Relaxed structures: Cd3SbBr3

In Cd3SbBr3, one Cd atom in 12 (site 1 of 3) was replaced by Li, Ga or Hg. All runs used one cell of 28 atoms, in which the atoms and the lattice relaxed.

Cd3SbBr3 (Pm), relaxed in r2SCAN:
{"group": "Pm", "cell": {"a": 7.444, "b": 4.735, "c": 7.517, "beta": 96.49}, "sites": [["Br", "1a", 0.8943, 0, 0.3393], ["Br", "1b", 0.4509, 0.5, 0.4228], ["Br", "1b", 0.8296, 0.5, 0.8765], ["Cd", "1a", 0.0004, 0, 0.0152], ["Cd", "1a", 0.5427, 0, 0.2438], ["Cd", "1b", 0.447, 0.5, 0.7861], ["Sb", "1a", 0.3417, 0, 0.919]]}

Cd3SbBr3 (Pm), relaxed in PBEsol:
{"group": "Pm", "cell": {"a": 7.39, "b": 4.673, "c": 7.503, "beta": 95.36}, "sites": [["Br", "1a", 0.8887, 0, 0.3338], ["Br", "1b", 0.4492, 0.5, 0.4277], ["Br", "1b", 0.8332, 0.5, 0.8701], ["Cd", "1a", 0.5381, 0, 0.2465], ["Cd", "1a", 0.998, 0, 0.0122], ["Cd", "1b", 0.455, 0.5, 0.7891], ["Sb", "1a", 0.3443, 0, 0.9232]]}

Cd3SbBr3 (Pm), relaxed in r2SCAN+D3(BJ)-ATM:
{"group": "Pm", "cell": {"a": 7.236, "b": 4.773, "c": 7.265, "beta": 101.81}, "sites": [["Br", "1a", 0.3765, 0, 0.9278], ["Br", "1b", 0.3977, 0.5, 0.4537], ["Br", "1b", 0.9066, 0.5, 0.8151], ["Cd", "1a", 0.0342, 0, 0.0055], ["Cd", "1a", 0.2329, 0, 0.5659], ["Cd", "1b", 0.7607, 0.5, 0.4152], ["Sb", "1a", 0.8942, 0, 0.3233]]}

Cd3SbBr3 (Pm), relaxed in HSE06:
{"group": "Pm", "cell": {"a": 7.534, "b": 4.712, "c": 7.684, "beta": 94.39}, "sites": [["Br", "1a", 0.8809, 0, 0.3194], ["Br", "1b", 0.4521, 0.5, 0.4363], ["Br", "1b", 0.8358, 0.5, 0.8659], ["Cd", "1a", 0.0001, 0, 0.005], ["Cd", "1a", 0.5326, 0, 0.2501], ["Cd", "1b", 0.4567, 0.5, 0.7949], ["Sb", "1a", 0.3484, 0, 0.9311]]}

Li substituting for Cd (site 1 of 3) in Cd3SbBr3 (Pm), 1 in 12, relaxed in r2SCAN:
28
Lattice="-7.1777 0 -7.8139 8.0112 0 -7.8611 7.5944 -8.7772 -0.0236" pbc="T T T"
Cd 0.873 0 -15.628
Cd 4.759 -4.389 -13.656
Br -0.278 0 -13.261
Br 3.964 -6.583 -12.155
Br 4.015 -2.191 -12.124
Cd 11.787 -6.809 -9.405
Cd 4.126 -6.535 -9.441
Cd -3.468 -2.242 -9.418
Cd 4.193 -1.968 -9.381
Br 6.871 -6.573 -9.192
Br -0.724 -2.204 -9.168
Br 6.944 -2.194 -9.121
Sb 10.72 -4.498 -8.275
Sb 3.125 -4.279 -8.252
Sb -4.443 0 -8.168
Sb 2.742 0 -8.166
Cd 8.017 -4.495 -7.856
Li -0.116 0 -7.882
Cd 0.422 -4.282 -7.832
Cd 4.309 0 -5.954
Cd 4.342 -4.389 -5.819
Cd -3.128 0 -5.778
Br -0.574 0 -5.457
Br -0.636 -4.411 -5.421
Br 6.958 -4.366 -5.445
Br 3.598 -6.586 -4.287
Br 3.547 -2.194 -4.318
Br 6.528 -6.583 -1.284

Li substituting for Cd (site 1 of 3) in Cd3SbBr3 (Pm), 1 in 12, relaxed in PBEsol:
28
Lattice="-7.1318 0 -7.7896 7.9106 0 -7.7913 7.5212 -8.6511 -0.0009" pbc="T T T"
Cd 4.662 -4.322 -13.555
Br -0.323 0 -13.193
Br 3.877 -6.49 -12.062
Br 3.934 -2.153 -12.02
Cd 4.085 -6.432 -9.375
Cd -3.437 -2.219 -9.374
Cd 11.669 -6.743 -9.306
Cd 4.148 -1.908 -9.305
Br 6.8 -6.474 -9.16
Br -0.721 -2.177 -9.159
Br 6.863 -2.157 -9.066
Sb 10.595 -4.45 -8.187
Sb 3.074 -4.202 -8.187
Sb -4.406 0 -8.117
Sb 2.65 0 -8.081
Cd 7.905 -4.427 -7.791
Cd 0.384 -4.224 -7.79
Li -0.207 0 -7.848
Cd -7.089 0 -7.744
Cd 4.243 0 -5.905
Cd 4.273 -4.329 -5.764
Cd -3.109 0 -5.735
Br -0.653 -4.342 -5.399
Br 6.868 -4.309 -5.399
Br -0.571 0 -5.432
Br 3.487 -2.161 -4.272
Br 3.545 -6.498 -4.23
Br 6.473 -6.494 -1.275

Li substituting for Cd (site 1 of 3) in Cd3SbBr3 (Pm), 1 in 12, relaxed in HSE06:
28
Lattice="-7.2548 0 -7.9171 8.0206 0 -7.8945 7.6377 -8.8391 0.0113" pbc="T T T"
Cd 4.694 -4.427 -13.735
Br -0.376 0 -13.435
Br 3.958 -6.627 -12.212
Br 4.022 -2.205 -12.194
Cd 4.107 -6.582 -9.48
Cd -3.531 -2.257 -9.491
Cd 11.821 -6.833 -9.425
Cd 4.184 -2.007 -9.436
Br 6.866 -6.62 -9.231
Br -0.772 -2.22 -9.242
Br 6.948 -2.209 -9.157
Sb 10.746 -4.528 -8.268
Sb 3.108 -4.311 -8.279
Sb -4.507 0 -8.243
Sb 2.753 0 -8.22
Li -0.118 0 -7.993
Cd 8.025 -4.539 -7.92
Cd 0.387 -4.3 -7.932
Cd -7.217 0 -7.892
Cd 4.275 0 -5.968
Cd 4.311 -4.413 -5.829
Cd -3.187 0 -5.847
Br -0.628 0 -5.59
Br -0.699 -4.446 -5.534
Br 6.939 -4.393 -5.523
Br 3.639 -6.634 -4.288
Br 3.575 -2.212 -4.306
Br 6.565 -6.63 -1.252

Ga substituting for Cd (site 1 of 3) in Cd3SbBr3 (Pm), 1 in 12, relaxed in r2SCAN:
28
Lattice="-7.2314 0 -8.022 7.6752 0 -7.6943 7.4533 -8.881 0.1639" pbc="T T T"
Cd 4.226 -4.452 -13.484
Br -0.625 0 -13.334
Br 3.478 -6.671 -12.024
Br 3.54 -2.209 -11.975
Br -0.721 -2.737 -9.74
Br 6.732 -6.144 -9.576
Cd -3.358 -2.275 -9.501
Cd 4.095 -6.606 -9.337
Cd 3.802 -2.055 -9.226
Cd 11.255 -6.826 -9.062
Br 6.605 -2.057 -9.026
Sb -4.32 0 -8.239
Sb 2.919 -4.437 -8.119
Cd 0.192 -4.555 -7.986
Sb 10.372 -4.444 -7.955
Cd -7.058 0 -7.985
Ga -0.512 0 -8.018
Sb 2.447 0 -8.012
Cd 7.645 -4.326 -7.822
Cd 4.004 0 -5.781
Cd -3.216 0 -5.727
Br -0.816 -4.396 -5.553
Cd 4.004 -4.429 -5.626
Br 6.638 -4.485 -5.389
Br -0.668 0 -5.23
Br 3.256 -2.21 -4.166
Br 3.318 -6.672 -4.117
Br 6.383 -6.824 -1.168

Ga substituting for Cd (site 1 of 3) in Cd3SbBr3 (Pm), 1 in 12, relaxed in PBEsol:
28
Lattice="-7.1599 0 -7.9507 7.6084 0 -7.6342 7.3842 -8.7668 0.1583" pbc="T T T"
Cd 4.214 -4.392 -13.371
Br -0.627 0 -13.244
Br 3.45 -6.586 -11.925
Br 3.533 -2.178 -11.866
Br -0.701 -2.681 -9.62
Br 6.683 -6.086 -9.461
Cd -3.332 -2.266 -9.43
Cd 4.053 -6.5 -9.271
Cd 3.806 -1.978 -9.14
Cd 11.19 -6.789 -8.981
Br 6.565 -2.04 -8.977
Sb -4.263 0 -8.175
Sb 2.901 -4.349 -8.052
Ga -0.624 0 -8.034
Cd 0.193 -4.498 -7.885
Sb 10.285 -4.418 -7.894
Cd -6.988 0 -7.923
Sb 2.355 0 -7.942
Cd 7.578 -4.269 -7.727
Cd 3.952 0 -5.752
Cd -3.19 0 -5.669
Cd 3.989 -4.375 -5.579
Br -0.788 -4.389 -5.468
Br 6.596 -4.378 -5.31
Br -0.644 0 -5.264
Br 3.309 -6.589 -4.074
Br 3.226 -2.181 -4.132
Br 6.341 -6.727 -1.184

Ga substituting for Cd (site 1 of 3) in Cd3SbBr3 (Pm), 1 in 12, relaxed in HSE06:
28
Lattice="-7.3087 0 -8.0724 7.7571 0 -7.7425 7.5329 -8.9777 0.1649" pbc="T T T"
Cd 4.27 -4.5 -13.577
Br -0.619 0 -13.461
Br 3.58 -6.741 -12.104
Br 3.631 -2.239 -12.051
Br -0.791 -2.772 -9.726
Br 6.742 -6.206 -9.561
Cd -3.45 -2.316 -9.55
Cd 4.083 -6.662 -9.385
Cd 3.855 -2.093 -9.286
Cd 11.388 -6.885 -9.121
Br 6.68 -2.09 -9.04
Sb -4.375 0 -8.3
Sb 2.93 -4.471 -8.159
Cd -7.125 0 -8.06
Ga -0.487 0 -8.124
Sb 2.534 0 -8.063
Cd 0.195 -4.599 -8.031
Sb 10.463 -4.507 -7.994
Cd 7.728 -4.379 -7.866
Cd -3.275 0 -5.777
Cd 4.08 0 -5.816
Cd 4.046 -4.477 -5.669
Br -0.853 -4.462 -5.614
Br 6.68 -4.516 -5.449
Br -0.725 0 -5.322
Br 3.356 -2.237 -4.197
Br 3.407 -6.739 -4.143
Br 6.456 -6.888 -1.133

Hg substituting for Cd (site 1 of 3) in Cd3SbBr3 (Pm), 1 in 12, relaxed in r2SCAN:
28
Lattice="-6.7191 0 -7.0709 8.0722 0 -7.646 7.3956 -9.5703 -0.2876" pbc="T T T"
Cd 5.222 -4.827 -13.11
Br 0.543 0 -12.163
Br 4.429 -7.249 -11.841
Br 4.357 -2.389 -11.795
Cd 11.258 -7.065 -9.42
Cd 4.272 -7.168 -9.097
Cd 3.862 -2.506 -9.132
Br 6.937 -7.002 -8.482
Sb 10.557 -4.678 -8.367
Br 6.725 -2.306 -8.436
Br -0.459 -2.568 -8.195
Sb 3.162 -4.893 -8.08
Sb 3.319 0 -8.13
Sb -4.1 0 -7.939
Cd 7.961 -4.653 -7.542
Cd 0.565 -4.918 -7.254
Cd -6.669 0 -7.045
Hg 1.093 0 -6.708
Cd 4.546 -4.743 -5.751
Cd 4.751 0 -5.791
Cd -2.914 0 -5.504
Br 7.066 -4.699 -5.033
Br -0.33 -4.871 -4.746
Br -0.414 0 -4.6
Br 3.752 -2.321 -4.483
Br 3.681 -7.181 -4.437
Cd 3.595 -2.402 -1.738
Br 6.049 -7.264 -1.077

Hg substituting for Cd (site 1 of 3) in Cd3SbBr3 (Pm), 1 in 12, relaxed in PBEsol:
28
Lattice="-6.9005 0 -7.3557 7.8626 0 -7.5477 7.3815 -9.3956 -0.096" pbc="T T T"
Cd 4.769 -4.755 -13.109
Br 0.102 0 -12.453
Br 4.058 -7.114 -11.772
Br 3.984 -2.357 -11.773
Cd 11.17 -6.927 -9.188
Cd 3.788 -2.468 -9.092
Cd 4.152 -7.033 -9.034
Cd -3.23 -2.362 -8.938
Br 6.805 -6.899 -8.557
Br -0.577 -2.496 -8.461
Br 6.595 -2.277 -8.54
Sb 10.382 -4.595 -8.115
Sb -4.258 0 -8.078
Sb 3.212 0 -8.075
Sb 3 -4.801 -8.019
Cd 7.736 -4.585 -7.516
Cd 0.354 -4.81 -7.42
Hg 0.857 0 -6.889
Cd 4.288 -4.64 -5.657
Cd 4.472 0 -5.661
Cd -3.184 0 -5.61
Br 6.818 -4.605 -5.052
Br -0.563 -4.79 -4.956
Br -0.665 0 -4.819
Br 3.503 -7.038 -4.321
Br 3.577 -2.282 -4.321
Br 6.114 -7.118 -1.089
Cd 0.023 0 -0.032

Hg substituting for Cd (site 1 of 3) in Cd3SbBr3 (Pm), 1 in 12, relaxed in r2SCAN+D3(BJ)-ATM:
28
Lattice="-6.3656 0 -6.6309 8.1289 0 -7.6276 7.2473 -9.6001 -0.4984" pbc="T T T"
Cd 1.816 0 -14.136
Cd 5.621 -4.84 -12.866
Br 4.708 -7.271 -11.694
Br 4.645 -2.395 -11.642
Br 1.01 0 -11.588
Cd 11.147 -7.098 -9.56
Cd 3.9 -2.502 -9.061
Cd 4.331 -7.194 -9.007
Sb 10.522 -4.7 -8.508
Br 6.97 -7.041 -8.245
Br 6.755 -2.312 -8.216
Sb 3.386 0 -8.072
Sb 3.275 -4.901 -8.01
Br -0.277 -2.559 -7.747
Sb -3.866 0 -7.66
Cd 8.037 -4.657 -7.427
Cd 0.79 -4.943 -6.928
Hg 1.272 0 -6.49
Cd 4.913 0 -5.803
Cd 4.739 -4.76 -5.737
Cd -2.554 0 -5.298
Br 7.213 -4.701 -4.891
Br 3.826 -2.329 -4.565
Br 3.763 -7.205 -4.513
Br -0.034 -4.899 -4.392
Br -0.117 0 -4.292
Cd 3.449 -2.406 -1.878
Br 5.873 -7.288 -1.087

Hg substituting for Cd (site 1 of 3) in Cd3SbBr3 (Pm), 1 in 12, relaxed in HSE06:
28
Lattice="-7.1085 0 -7.5924 7.962 0 -7.6606 7.5352 -9.4924 -0.0341" pbc="T T T"
Cd 4.714 -4.81 -13.373
Br -0.026 0 -12.838
Br 4.057 -7.188 -11.975
Br 3.997 -2.373 -11.956
Cd 11.322 -7.003 -9.274
Cd 4.148 -7.096 -9.183
Cd 3.787 -2.489 -9.24
Cd -3.387 -2.397 -9.149
Br 6.843 -6.897 -8.779
Br -0.692 -2.595 -8.745
Br 6.683 -2.285 -8.698
Sb 10.539 -4.653 -8.171
Sb -4.375 0 -8.243
Sb 3.25 0 -8.166
Sb 3.004 -4.839 -8.137
Cd 0.309 -4.866 -7.659
Cd 7.844 -4.626 -7.693
Hg 0.879 0 -7.003
Cd 4.288 -4.682 -5.746
Cd -3.333 0 -5.737
Cd 4.518 0 -5.724
Br -0.677 -4.83 -5.19
Br 6.858 -4.663 -5.224
Br -0.75 0 -5.02
Br 3.57 -7.119 -4.329
Br 3.63 -2.304 -4.349
Br 6.257 -7.208 -1.071
Cd 0.062 0 -0.08
